Relaxed surfaces of BiCdO2I (P4mm)

Miller indices refer to the conventional cell with roughly a = 4.0 Å, c = 7.1 Å. A slab's termination, or an adsorbate's site, needn't be the most stable one. Unless it was free, the lattice is the bulk crystal's, which may come from another functional.

A (001) slab (4 Bi, 4 Cd, 4 I and 8 O atoms), relaxed in r2SCAN+D4 with the first 6 atoms held:
20
Lattice="5.6991 0 0 0 5.6991 0 0 0 28.5433" pbc="T T F"
Bi 0 0 12.046
Bi 2.85 2.85 12.046
I 2.85 0 14.272
I 0 2.85 14.272
Cd 2.85 0 17.03
Cd 0 2.85 17.03
I 2.85 0 7.249
Cd 2.85 0 9.891
Cd 0 2.85 10.092
O 1.426 1.423 11.015
O 4.273 1.423 11.015
O 1.426 4.276 11.015
O 4.273 4.276 11.015
O 1.433 1.416 18.056
O 4.266 1.416 18.056
O 1.433 4.283 18.056
O 4.266 4.283 18.056
Bi 0 0 19.092
Bi 2.85 2.85 19.092
I 0 2.85 21.235

A (100) slab (8 Bi, 8 Cd, 8 I and 16 O atoms), relaxed in r2SCAN+D4:
40
Lattice="4.0299 0 0 0 14.0833 0 0 0 30.5794" pbc="T T F"
I 2.015 2.8 6.794
Cd 2.015 5.34 7.819
O 0 6.198 7.866
O 2.015 0.068 9.21
Bi 0 1.057 9.24
Bi 0 7.764 9.249
O 2.015 6.918 9.51
I 2.015 3.342 10.998
O 0 0.187 11.224
I 2.015 10.428 11.162
Cd 2.015 13.171 11.223
O 0 7.082 11.45
Cd 2.015 6.063 11.549
O 2.015 0.216 13.194
Bi 0 1.254 13.224
Bi 0 8.3 13.302
O 2.015 7.286 13.4
O 0 0.246 15.205
I 2.015 3.509 15.181
Cd 2.015 13.293 15.195
Cd 2.015 6.251 15.384
O 0 7.287 15.375
I 2.015 10.55 15.399
O 2.015 0.244 17.179
Bi 0 1.258 17.278
O 2.015 7.258 17.386
Bi 0 8.296 17.355
Cd 2.015 13.105 19.031
O 0 0.041 19.13
I 2.015 3.386 19.417
Cd 2.015 6.129 19.357
O 0 7.229 19.356
I 2.015 10.384 19.581
O 2.015 13.96 21.07
Bi 0 0.722 21.33
Bi 0 8.099 21.34
O 2.015 7.11 21.369
O 0 13.24 22.714
Cd 2.015 12.381 22.761
I 2.015 9.842 23.786

A (001) slab (2 Bi, 2 Cd, 2 I and 4 O atoms), relaxed in r2SCAN+D4 with the first 4 atoms held:
10
Lattice="4.0299 0 0 0 4.0299 0 0 0 26.3181" pbc="T T F"
O 2.015 0 11.014
O 0 2.015 11.014
Bi 0 0 12.046
I 2.015 2.015 14.272
I 2.015 2.015 7.211
Cd 2.015 2.015 9.908
Cd 2.015 2.015 16.965
O 2.015 0 18.082
O 0 2.015 18.082
Bi 0 0 19.03

A (103) slab (6 Bi, 6 Cd, 6 I and 12 O atoms), relaxed in r2SCAN+D4 with the first 10 atoms held:
30
Lattice="4.0299 0 0 0 13.9908 0 0 0 25.8425" pbc="T T F"
I 2.015 6.924 11.286
O 2.015 0.061 11.514
Cd 2.015 11.795 11.642
Bi 0 0.581 12.406
O 0 12.311 12.528
I 2.015 3.442 13.315
O 2.015 10.57 13.542
Cd 2.015 8.312 13.67
Bi 0 11.089 14.434
O 0 8.828 14.556
I 2.015 1.894 6.811
O 2.015 6.794 7.516
Cd 2.015 4.551 7.75
Bi 0 7.295 8.396
O 0 5.198 8.635
I 2.015 10.556 9.183
Cd 2.015 1.334 9.608
O 2.015 3.611 9.799
O 0 1.799 10.529
Bi 0 4.041 10.629
I 2.015 13.851 15.381
O 2.015 7.13 15.562
Cd 2.015 4.92 15.68
Bi 0 7.766 16.443
O 0 5.346 16.606
Cd 2.015 1.604 17.499
I 2.015 10.22 17.451
O 2.015 3.854 17.667
O 0 2.105 18.149
Bi 0 4.194 18.444

A (101) slab (4 Bi, 4 Cd, 4 I and 8 O atoms), relaxed in r2SCAN+D4 with the first 10 atoms held:
20
Lattice="4.0299 0 0 0 8.1132 0 0 0 26.8322" pbc="T T F"
I 2.015 7.937 10.728
O 2.015 4.108 10.858
Bi 0 5.005 11.371
Cd 2.015 2.218 12.098
O 0 3.108 12.607
I 2.015 5.935 14.225
O 2.015 2.107 14.356
Bi 0 3.003 14.869
Cd 2.015 0.216 15.595
O 0 1.106 16.105
I 2.015 1.875 7.11
O 2.015 6.184 7.445
Bi 0 6.973 7.999
Cd 2.015 4.186 8.524
O 0 5.159 9.142
O 2.015 0.206 17.808
I 2.015 3.848 17.861
Bi 0 0.947 18.361
Cd 2.015 6.374 18.921
O 0 7.114 19.251
